Relaxed structures from a DFT study of these cases:
- an O vacancy with added 2 H near the interface of amorphous HfO2 on amorphous InGa3Zn2O8
- an O vacancy near the interface of amorphous HfO2 on amorphous InGa3Zn2O8

They can include metastable forms and reference structures, such as a clean host or a free molecule. Learned potentials proposed many of the starting structures, and made any amorphous part.

A periodic cell (Ga30H2Hf40In10O159Zn20), relaxed in r2SCAN:
261
Lattice="11 0 0 0 11 0 0 0 25.96" pbc="T T T"
O 0.672 1.297 0.339
Ga 0.878 4.788 0.25
Ga 1.856 9.297 0.544
O 4.305 10.964 0.644
O 4.553 5.682 0.685
O 0.671 7.911 0.736
O 3.514 8.423 0.889
Zn 4.8 1.861 1.013
O 10.286 5.768 0.959
In 9.736 2.425 1.085
O 7.686 9.941 1.32
Zn 7.299 0.838 1.732
O 1.871 5.478 1.7
O 7.209 5.85 1.701
Zn 7.119 7.948 1.811
In 9.793 9.826 1.832
O 1.038 10.316 1.885
Ga 1.42 1.276 2.105
O 6.258 2.597 2.126
Ga 4.536 9.756 2.093
O 3.178 2.011 2.163
Zn 5.78 4.547 2.162
O 0.605 3.036 2.327
Ga 0.532 6.75 2.275
O 9.116 7.777 2.268
O 9.345 0.853 2.453
O 8.894 3.692 2.547
Ga 8.92 5.569 2.533
In 3.486 6.767 2.481
Zn 2.698 3.82 2.72
O 5.266 8.062 2.846
O 5.773 0.043 2.985
O 1.714 7.855 3.147
O 4.279 4.926 3.379
O 3.341 10.143 3.439
O 10.609 5.776 3.562
Zn 4.05 0.976 3.71
Zn 7.595 2.795 3.659
Ga 1.497 9.661 3.716
Ga 0.216 4.051 3.868
O 1.188 0.749 4.009
O 10.344 9.64 3.964
O 8.173 6.081 4.247
In 10.102 0.799 4.498
O 1.944 4.268 4.548
In 9.114 7.949 4.475
Ga 6.77 10.655 4.471
Ga 5.493 7.903 4.71
O 7.151 8.889 4.651
O 8.02 1.022 4.901
O 3.469 6.926 4.885
O 10.28 2.962 5.01
O 6.58 3.594 5.043
Ga 3.49 5.081 5.18
O 3.693 1.932 5.271
Ga 7.219 5.209 5.513
O 1.662 9.38 5.592
O 5.888 6.442 5.714
O 5.912 0.228 5.996
In 1.921 1.172 6.021
Zn 5.063 2.909 6.136
Ga 2.807 8.088 6.135
O 4.625 8.719 6.356
O 10.831 0.314 6.522
O 9.762 7.928 6.456
Zn 0.065 9.319 6.715
Ga 7.463 1.151 6.759
Ga 10.502 3.413 6.78
O 4.082 4.529 6.861
O 7.92 5.25 7.247
O 10.548 5.176 7.245
Ga 4.789 10.402 7.158
O 1.09 2.627 7.309
Zn 5.672 7.239 7.419
O 3.076 0.015 7.462
O 9.107 2.344 7.518
O 6.297 2.364 7.552
Ga 9.131 6.643 7.608
O 2.087 7.544 7.752
O 8.314 10.79 7.78
Zn 0.964 5.97 8.146
Ga 9.948 0.663 8.153
O 7.383 7.683 8.29
In 7.719 3.643 8.598
O 0.457 9.85 8.687
O 5.771 10.475 8.71
Ga 4.221 4.673 8.774
O 4.569 6.663 8.923
Ga 7.448 9.472 8.878
Zn 1.807 2.583 9.019
Ga 2.263 10.335 8.973
Zn 5.435 1.56 9.205
O 10.223 6.928 9.195
O 3.792 2.892 9.257
O 2.37 5.497 9.513
Ga 2.879 7.438 9.504
O 6.05 4.617 9.69
O 3.509 9.218 9.791
O 9.97 1.036 9.98
O 7.21 2.043 9.969
Ga 10.748 8.705 10.003
O 2.048 0.785 10.061
O 8.96 9.323 10.117
In 6.334 6.688 10.202
O 8.873 4.201 10.433
O 6.428 8.883 10.599
O 1.023 3.152 10.706
Ga 9.572 5.911 10.652
O 1.355 7.874 10.665
Ga 4.915 9.992 10.837
Ga 8.357 0.971 10.879
O 4.949 0.834 10.988
Zn 0.514 0.465 11.125
Ga 1.744 4.817 11.17
O 8.16 6.862 11.249
In 3.313 2.049 11.334
Zn 7.056 3.56 11.342
O 0.049 5.455 11.661
Ga 8.009 8.758 11.691
O 3.339 4.109 11.795
O 5.115 6.713 11.941
O 0.037 9.643 11.893
In 10.194 3.23 11.984
O 7.964 10.7 12.185
O 8.203 2.175 12.397
Ga 4.603 5.111 12.571
Ga 1.084 8.138 12.568
O 10.769 1.275 12.723
O 4.725 9.668 12.675
O 5.964 3.865 12.869
O 2.568 1.04 13.024
O 2.128 6.489 12.957
Zn 5.724 8.057 13.235
Zn 9.862 10.549 13.163
O 1.025 3.675 13.415
O 10.562 7.465 13.486
O 7.633 8.337 13.454
O 9.488 4.495 13.62
Zn 3.234 10.321 13.647
Hf 7.239 1.045 13.815
Hf 0.285 5.573 13.84
Hf 1.17 1.881 14.198
O 2.053 8.764 14.167
H 5.233 1.894 14.408
O 4.398 5.333 14.44
H 5.431 10.245 14.441
Zn 8.896 7.383 14.562
Hf 3.185 6.978 14.748
O 8.649 10.974 14.715
Hf 5.848 3.93 14.937
O 7.564 2.569 15.049
O 4.931 8.075 15.021
O 5.94 10.695 15.151
O 0.472 0.045 15.265
O 10.338 2.365 15.254
O 1.704 5.692 15.364
Hf 9.142 4.016 15.59
O 7.202 5.162 15.605
O 10.132 5.854 15.637
O 3.24 10.667 15.627
O 2.499 2.344 15.693
Hf 9.762 0.726 16.18
Hf 4.423 1.177 16.195
Hf 1.524 9.55 16.24
O 7.937 7.739 16.279
Hf 6.165 8.806 16.537
O 4.987 3.243 16.586
O 2.671 7.714 16.649
O 10.98 8.079 16.695
O 0.138 3.963 17.034
Hf 0.729 6.189 17.058
Hf 1.923 3.077 17.451
O 8.598 4.337 17.528
O 5.484 7.163 17.521
O 5.887 1.04 17.576
Hf 7.093 5.798 17.626
O 10.326 10.338 17.564
Hf 9.231 8.506 17.789
O 7.622 9.813 17.768
O 9.367 1.753 17.888
O 3.466 1.792 18.046
O 2.238 10.04 17.982
O 2.302 4.967 18.056
O 5.056 9.58 18.11
Hf 3.672 8.049 18.492
O 0.922 1.71 18.56
Hf 5.356 2.775 18.729
O 8.303 6.912 18.743
Hf 10.047 3.597 18.808
O 6.091 4.634 18.809
O 10.768 5.741 18.856
O 1.666 7.538 19.063
Hf 10.135 0.411 19.297
Hf 6.457 10.89 19.264
Hf 2.729 0.404 19.443
O 10.178 8.443 19.581
O 6.98 2.04 19.746
O 3.859 6.449 19.764
O 4.698 0.874 20.043
Hf 1.77 5.652 19.959
O 8.819 4.49 20.129
O 8.418 10.745 20.133
O 0.773 3.861 20.196
O 3.276 9.407 20.17
O 0.821 10.792 20.274
O 4.397 3.443 20.42
O 9.848 2.092 20.476
Hf 9.494 6.432 20.45
Hf 0.977 8.763 20.613
O 6.2 9.706 20.982
O 2.417 1.689 21.109
Hf 7.694 3.185 21.275
Hf 4.668 5.301 21.309
O 0.411 6.752 21.295
O 8.12 7.642 21.324
Hf 0.58 2.31 21.528
O 6.65 4.871 21.79
O 2.614 5.499 21.79
Hf 8.172 9.579 21.846
Hf 4.412 9.011 21.915
Hf 4.275 1.987 22.012
O 10.333 9.446 21.967
O 5.332 7.144 22.059
O 2.316 8.369 22.199
O 9.135 5.583 22.384
O 6.283 2.104 22.473
O 4.228 10.94 22.517
O 4.269 3.945 22.926
Hf 7.277 6.608 22.919
O 8.718 2.793 22.97
O 0.488 3.491 23.094
Hf 1.63 6.704 23.146
O 0.464 0.919 23.199
O 7.306 8.62 23.512
O 8.726 10.72 23.509
Hf 10.727 10.127 23.792
Hf 9.641 4.388 23.931
O 3.191 1.689 24.013
O 0.301 8.144 23.965
O 4.336 8.901 24.029
Hf 7.135 2.138 24.41
O 5.857 5.896 24.428
O 3.159 6.331 24.384
O 0.328 5.745 24.546
O 6.091 0.249 24.643
Hf 1.287 2.172 24.646
Hf 3.933 10.838 24.568
O 8.568 6.382 24.663
Hf 4.173 4.436 24.853
O 1.926 10.22 24.916
O 8.047 3.843 25.125
Hf 7.528 9.931 25.169
O 5.443 2.931 25.376
Hf 10.198 7.32 25.441
Hf 4.698 7.41 25.362
O 10.694 3.448 25.507
O 2.345 3.799 25.477
O 9.643 9.373 25.538
Zn 7.214 5.427 25.821
O 8.229 1.192 25.859
O 6.373 8.306 25.94

A periodic cell (Ga30H2Hf40In10O159Zn20, charge +1, net moment 1 μB), relaxed in r2SCAN:
261
Lattice="11 0 0 0 11 0 0 0 25.96" pbc="T T T"
Ga 0.906 4.828 0.218
O 0.659 1.309 0.342
Ga 1.843 9.337 0.551
O 4.541 5.724 0.73
O 4.296 10.98 0.653
O 0.632 7.976 0.78
O 10.3 5.811 0.947
O 3.49 8.452 0.905
Zn 4.78 1.879 1.002
In 9.735 2.449 1.081
O 7.7 9.952 1.335
Zn 7.293 0.846 1.745
O 1.856 5.487 1.707
O 7.19 5.865 1.72
Zn 7.093 7.965 1.809
In 9.787 9.822 1.842
O 1.028 10.342 1.917
Ga 1.398 1.285 2.11
O 6.23 2.617 2.14
Zn 5.722 4.573 2.113
Ga 4.508 9.771 2.102
O 3.154 2.017 2.167
Ga 0.518 6.76 2.28
O 9.067 7.774 2.326
O 0.584 3.029 2.352
O 9.336 0.871 2.461
Ga 8.899 5.607 2.547
In 3.473 6.768 2.468
O 8.899 3.722 2.555
Zn 2.651 3.823 2.721
O 5.233 8.074 2.869
O 5.76 0.053 2.991
O 1.704 7.86 3.163
O 4.239 4.909 3.395
O 3.33 10.163 3.471
Zn 7.561 2.855 3.638
O 10.588 5.788 3.566
Zn 4.041 1.002 3.703
Ga 1.491 9.67 3.73
Ga 0.151 4.052 3.867
O 1.151 0.765 4.038
O 10.291 9.651 3.989
O 8.158 6.062 4.296
In 10.052 0.801 4.498
In 9.044 7.96 4.493
Ga 6.713 10.651 4.496
O 1.882 4.24 4.572
Ga 5.428 7.895 4.733
O 7.082 8.889 4.704
O 7.969 1.006 4.918
O 3.443 6.912 4.885
O 10.213 2.966 5.02
O 6.596 3.577 5.095
O 3.676 1.997 5.242
Ga 3.431 5.065 5.174
Ga 7.184 5.214 5.558
O 1.592 9.352 5.596
O 5.845 6.442 5.739
O 5.838 0.229 6.017
In 1.866 1.331 5.975
Zn 5.035 2.953 6.134
Ga 2.721 8.049 6.115
O 4.531 8.715 6.383
O 10.756 0.346 6.541
O 9.691 7.924 6.468
Ga 7.396 1.18 6.747
Zn 10.966 9.342 6.655
Ga 10.365 3.423 6.79
O 4.007 4.534 6.87
Ga 4.665 10.417 7.141
O 0.993 2.7 7.304
O 7.83 5.243 7.314
O 10.415 5.169 7.296
O 2.962 0.101 7.391
Zn 5.591 7.225 7.443
O 8.999 2.343 7.55
O 6.235 2.371 7.568
Ga 9.019 6.669 7.636
O 1.949 7.459 7.684
O 8.198 10.797 7.786
Ga 9.843 0.641 8.166
Zn 0.859 5.901 8.174
O 7.331 7.712 8.239
In 7.609 3.632 8.686
O 0.275 9.86 8.68
O 5.619 10.51 8.74
Ga 4.13 4.678 8.788
Ga 2.077 10.386 8.843
O 4.469 6.685 8.936
Ga 7.342 9.476 8.858
Zn 1.697 2.656 9.007
Zn 5.308 1.64 9.16
O 3.695 2.868 9.244
O 10.09 6.957 9.236
Ga 2.744 7.416 9.414
O 2.281 5.482 9.529
O 3.341 9.211 9.507
O 5.916 4.619 9.612
O 1.925 0.775 10.014
O 9.828 1.061 9.99
Ga 10.609 8.703 10.026
O 7.019 2.063 10.109
In 6.25 6.609 10.23
O 8.816 9.451 10.181
O 8.752 4.203 10.486
O 6.286 8.786 10.477
O 1.268 7.868 10.614
Ga 4.732 9.825 10.595
Ga 9.469 5.915 10.706
O 1.086 3.194 10.76
O 4.705 0.75 10.945
Ga 8.231 0.946 10.943
Zn 0.376 0.405 11.056
O 8.076 6.921 11.247
In 3.039 2.127 11.336
Ga 1.76 4.941 11.311
H 5.515 0.83 11.478
Zn 7.192 3.502 11.592
O 3.396 4.134 11.74
O 10.937 5.391 11.659
Ga 7.805 8.857 11.669
O 10.957 9.594 11.88
In 10.218 3.173 12.036
O 5.162 6.559 12.019
O 7.251 10.823 12.083
O 4.335 9.392 12.34
O 8.345 2.071 12.463
Ga 1.057 8.072 12.515
O 10.903 1.246 12.71
Ga 4.679 4.958 12.672
O 2.048 6.364 12.828
O 5.962 3.657 13.012
O 2.661 1.094 13.083
Zn 5.57 8.111 13.154
O 1.021 3.67 13.398
O 10.506 7.426 13.45
O 7.479 8.443 13.404
Zn 10.289 10.52 13.451
Zn 3.265 10.286 13.59
O 9.434 4.438 13.651
Hf 0.184 5.529 13.86
Hf 7.183 0.867 13.953
O 1.995 8.653 14.093
Hf 1.236 1.911 14.267
Zn 8.841 7.5 14.418
O 4.368 5.215 14.508
O 8.721 10.87 14.614
Hf 3.147 6.912 14.696
H 5.108 1.923 14.947
O 4.888 7.985 14.96
O 7.575 2.483 15.145
Hf 5.851 3.873 15.145
O 6.039 10.678 15.225
O 0.389 10.958 15.171
O 10.355 2.344 15.264
O 1.655 5.688 15.316
O 3.1 10.605 15.499
O 7.248 5.171 15.604
Hf 9.088 4 15.652
O 10.128 5.78 15.675
O 2.405 2.495 15.751
O 8.043 7.927 16.102
Hf 9.695 0.741 16.163
Hf 1.463 9.477 16.23
Hf 6.21 8.797 16.332
Hf 4.569 0.583 16.432
O 2.657 7.7 16.586
O 10.965 8.034 16.72
Hf 0.702 6.14 17.049
O 0.129 3.914 17.11
O 5.405 3.901 17.082
Hf 1.955 3.07 17.538
O 10.27 10.32 17.511
O 8.482 4.248 17.611
O 5.542 7.26 17.555
O 4.853 9.817 17.581
O 6.091 1.183 17.684
Hf 6.875 5.609 17.768
Hf 9.155 8.455 17.779
O 9.42 1.743 17.898
O 7.516 9.711 17.89
O 2.228 10.035 17.936
O 3.59 1.782 17.993
O 2.309 5.012 18.011
Hf 3.67 8.109 18.41
O 1.03 1.58 18.572
O 8.255 6.82 18.657
Hf 10.028 3.596 18.839
Hf 5.393 2.813 18.851
O 10.771 5.737 18.874
O 1.692 7.576 19.058
Hf 6.63 0.023 19.33
Hf 10.262 0.401 19.261
Hf 2.793 0.394 19.433
O 6.124 4.767 19.407
O 10.138 8.407 19.581
O 3.884 6.492 19.678
O 7.06 2.101 19.852
Hf 1.823 5.673 19.933
O 4.779 0.919 20.044
O 0.892 3.823 20.115
O 3.512 9.438 20.051
O 8.872 4.493 20.203
O 8.528 10.8 20.16
O 0.9 10.707 20.259
O 4.249 3.424 20.43
Hf 9.481 6.444 20.436
O 9.963 2.079 20.454
Hf 0.922 8.72 20.61
O 6.275 9.761 20.967
O 2.444 1.599 21.121
Hf 4.783 5.318 21.162
O 0.417 6.72 21.296
O 8.122 7.656 21.331
Hf 7.704 3.267 21.368
Hf 0.648 2.343 21.519
O 2.702 5.561 21.741
Hf 4.478 9.025 21.874
Hf 8.211 9.598 21.853
Hf 4.285 2.005 22.034
O 6.667 4.882 21.981
O 5.371 7.161 22.018
O 10.351 9.435 21.981
O 2.367 8.387 22.1
O 9.149 5.618 22.416
O 6.292 2.129 22.518
O 4.274 10.944 22.519
O 4.292 3.965 22.904
O 8.756 2.801 23.007
Hf 7.29 6.645 22.951
O 0.521 3.519 23.091
Hf 1.695 6.729 23.103
O 0.488 0.944 23.197
O 7.302 8.67 23.515
O 8.757 10.741 23.52
Hf 10.759 10.156 23.795
Hf 9.672 4.409 23.935
O 3.21 1.699 24.012
O 0.389 8.183 23.965
O 4.333 8.902 24.017
Hf 7.138 2.173 24.442
O 3.169 6.347 24.397
O 0.366 5.774 24.52
O 5.856 5.941 24.473
Hf 3.955 10.838 24.557
O 6.103 0.277 24.676
Hf 1.305 2.187 24.653
O 8.577 6.444 24.693
Hf 4.191 4.465 24.8
O 1.933 10.261 24.93
O 8.076 3.876 25.146
Hf 7.548 9.957 25.172
O 5.452 2.972 25.401
Hf 10.246 7.344 25.405
Hf 4.692 7.439 25.378
O 10.723 3.477 25.518
O 2.37 3.818 25.469
O 9.664 9.391 25.538
Zn 7.241 5.46 25.834
O 8.234 1.219 25.889
O 6.358 8.355 25.954

A periodic cell (Ga30H2Hf40In10O159Zn20, charge +2), relaxed in r2SCAN:
261
Lattice="11 0 0 0 11 0 0 0 25.96" pbc="T T T"
O 6.35 8.359 0.002
Ga 0.908 4.833 0.214
O 0.653 1.31 0.351
Ga 1.838 9.343 0.554
O 4.539 5.73 0.745
O 4.296 10.981 0.664
O 0.604 8.003 0.808
O 3.483 8.453 0.913
Zn 4.776 1.881 0.997
O 10.3 5.818 0.955
In 9.737 2.446 1.081
O 7.702 9.949 1.341
Zn 7.289 0.842 1.742
O 1.852 5.49 1.712
O 7.191 5.861 1.724
Zn 7.091 7.961 1.804
In 9.79 9.815 1.839
O 1.035 10.349 1.933
Ga 1.4 1.286 2.111
Zn 5.708 4.577 2.094
Ga 4.505 9.77 2.105
O 3.155 2.017 2.178
O 6.221 2.62 2.151
Ga 0.517 6.763 2.286
O 9.056 7.772 2.342
O 0.588 3.025 2.364
O 9.338 0.868 2.466
Ga 8.901 5.61 2.544
In 3.472 6.766 2.461
O 8.911 3.722 2.566
Zn 2.641 3.825 2.72
O 5.229 8.073 2.877
O 5.765 0.053 2.997
O 1.707 7.856 3.176
O 4.232 4.905 3.403
O 3.339 10.162 3.488
Zn 7.55 2.876 3.627
O 10.588 5.79 3.574
Zn 4.047 1.007 3.701
Ga 1.5 9.669 3.733
Ga 0.143 4.052 3.867
O 10.283 9.648 4
O 1.15 0.762 4.054
O 8.161 6.055 4.306
In 10.049 0.799 4.493
In 9.037 7.957 4.495
Ga 6.713 10.644 4.499
O 1.874 4.232 4.587
Ga 5.423 7.886 4.735
O 7.075 8.883 4.724
O 7.973 0.989 4.931
O 3.448 6.91 4.895
O 10.218 2.958 5.027
O 6.611 3.564 5.116
Ga 3.422 5.063 5.171
O 3.678 1.988 5.253
Ga 7.186 5.211 5.563
O 1.591 9.353 5.602
O 5.846 6.436 5.744
O 5.832 0.229 6.016
In 1.865 1.333 5.972
Zn 5.033 2.955 6.135
Ga 2.718 8.047 6.113
O 4.527 8.713 6.389
O 10.745 0.338 6.545
O 9.69 7.916 6.47
Zn 10.96 9.339 6.645
Ga 7.388 1.178 6.745
Ga 10.365 3.416 6.793
O 4.002 4.535 6.869
Ga 4.659 10.417 7.136
O 0.982 2.672 7.315
O 7.838 5.239 7.319
O 10.418 5.154 7.315
O 2.957 0.097 7.39
Zn 5.584 7.222 7.442
O 8.993 2.341 7.55
O 6.231 2.367 7.57
Ga 9.016 6.669 7.639
O 1.946 7.457 7.681
O 8.187 10.796 7.789
Ga 9.833 0.638 8.159
Zn 0.854 5.905 8.182
O 7.326 7.71 8.229
In 7.603 3.629 8.686
O 0.28 9.852 8.675
O 5.614 10.508 8.733
Ga 4.125 4.681 8.785
Ga 2.076 10.383 8.842
O 4.463 6.691 8.934
Ga 7.337 9.471 8.854
Zn 1.703 2.658 9.008
Zn 5.309 1.647 9.164
O 3.695 2.87 9.236
O 10.088 6.956 9.233
Ga 2.74 7.417 9.409
O 2.283 5.482 9.525
O 3.338 9.21 9.505
O 5.911 4.63 9.583
O 1.926 0.774 10.006
O 9.831 1.049 9.977
Ga 10.608 8.704 10.023
O 7.021 2.07 10.11
In 6.243 6.609 10.228
O 8.816 9.438 10.165
O 8.743 4.207 10.471
O 6.288 8.787 10.463
O 1.265 7.864 10.602
Ga 4.734 9.826 10.59
Ga 9.467 5.91 10.706
O 1.094 3.192 10.757
O 4.702 0.754 10.932
Ga 8.238 0.956 10.938
Zn 0.381 0.403 11.052
O 8.07 6.917 11.227
In 3.035 2.128 11.341
Ga 1.767 4.94 11.318
H 5.507 0.835 11.47
Zn 7.217 3.509 11.61
O 10.934 5.378 11.647
O 3.409 4.133 11.721
Ga 7.807 8.858 11.659
O 10.95 9.588 11.863
O 5.159 6.561 12.012
In 10.231 3.17 12.052
O 7.269 10.821 12.067
O 4.355 9.402 12.336
O 8.362 2.074 12.455
Ga 1.057 8.063 12.507
O 10.91 1.237 12.7
Ga 4.681 4.959 12.673
O 2.046 6.352 12.81
O 5.967 3.66 13.004
O 2.664 1.086 13.074
Zn 5.579 8.109 13.155
O 1.026 3.663 13.39
O 10.502 7.418 13.427
O 7.491 8.435 13.389
Zn 10.299 10.514 13.448
O 9.435 4.434 13.645
Zn 3.272 10.277 13.594
Hf 0.185 5.526 13.856
Hf 7.186 0.859 13.956
O 2.001 8.646 14.069
Hf 1.243 1.901 14.271
Zn 8.845 7.489 14.422
O 4.37 5.216 14.502
O 8.726 10.863 14.606
Hf 3.149 6.919 14.698
H 5.111 1.924 14.944
O 4.892 7.987 14.954
O 7.582 2.474 15.139
Hf 5.854 3.872 15.146
O 6.04 10.678 15.217
O 0.392 10.954 15.157
O 10.361 2.338 15.256
O 1.654 5.693 15.309
O 3.095 10.604 15.497
O 7.255 5.165 15.598
O 2.408 2.496 15.747
Hf 9.094 3.997 15.658
O 10.125 5.781 15.664
O 8.044 7.927 16.098
Hf 9.695 0.739 16.16
Hf 1.456 9.482 16.244
Hf 6.212 8.798 16.337
Hf 4.568 0.583 16.434
O 2.658 7.709 16.581
O 10.964 8.028 16.715
Hf 0.7 6.135 17.048
O 0.126 3.916 17.103
O 5.408 3.905 17.079
Hf 1.955 3.071 17.537
O 10.293 10.32 17.5
O 8.483 4.247 17.61
O 5.543 7.261 17.552
O 4.856 9.819 17.579
O 6.09 1.185 17.68
Hf 6.877 5.61 17.768
Hf 9.159 8.456 17.778
O 9.421 1.741 17.891
O 7.525 9.719 17.88
O 2.229 10.039 17.94
O 3.589 1.784 17.989
O 2.306 5.014 18.008
Hf 3.67 8.111 18.413
O 1.03 1.585 18.57
O 8.257 6.823 18.655
Hf 5.394 2.815 18.85
Hf 10.03 3.597 18.842
O 10.771 5.738 18.873
O 1.693 7.578 19.057
Hf 6.632 0.027 19.328
Hf 10.264 0.401 19.258
Hf 2.794 0.4 19.437
O 6.126 4.768 19.405
O 10.139 8.412 19.579
O 3.885 6.493 19.675
O 7.06 2.103 19.852
Hf 1.823 5.675 19.933
O 4.779 0.923 20.044
O 0.892 3.826 20.117
O 3.514 9.441 20.051
O 8.874 4.495 20.206
O 8.53 10.801 20.157
O 0.9 10.711 20.259
O 4.251 3.426 20.43
Hf 9.481 6.447 20.437
O 9.966 2.078 20.45
Hf 0.922 8.723 20.61
O 6.275 9.765 20.964
O 2.444 1.601 21.124
Hf 4.784 5.322 21.16
O 0.417 6.723 21.297
O 8.122 7.659 21.333
Hf 7.702 3.27 21.368
Hf 0.647 2.345 21.521
O 2.704 5.567 21.741
Hf 4.479 9.029 21.874
Hf 8.209 9.602 21.853
Hf 4.286 2.007 22.032
O 6.665 4.886 21.982
O 5.369 7.164 22.021
O 10.349 9.435 21.985
O 2.368 8.391 22.101
O 9.149 5.622 22.421
O 6.292 2.133 22.524
O 4.277 10.948 22.524
O 4.29 3.966 22.904
O 8.758 2.8 23.007
Hf 7.287 6.648 22.951
O 0.523 3.518 23.098
Hf 1.696 6.734 23.101
O 0.488 0.946 23.202
O 7.291 8.676 23.515
O 8.752 10.744 23.524
Hf 10.754 10.161 23.794
Hf 9.676 4.407 23.931
O 3.211 1.703 24.019
O 0.397 8.19 23.976
O 4.328 8.904 24.021
Hf 7.14 2.177 24.445
O 3.164 6.345 24.405
O 0.367 5.779 24.525
O 5.85 5.943 24.481
Hf 3.957 10.843 24.56
O 6.103 0.283 24.689
Hf 1.306 2.185 24.657
O 8.572 6.462 24.699
Hf 4.188 4.465 24.794
O 1.935 10.273 24.941
O 8.078 3.883 25.143
Hf 7.545 9.954 25.172
O 5.454 2.979 25.411
Hf 10.246 7.346 25.404
Hf 4.687 7.442 25.375
O 10.724 3.482 25.525
O 2.371 3.817 25.479
O 9.659 9.395 25.541
Zn 7.244 5.465 25.832
O 8.232 1.23 25.903
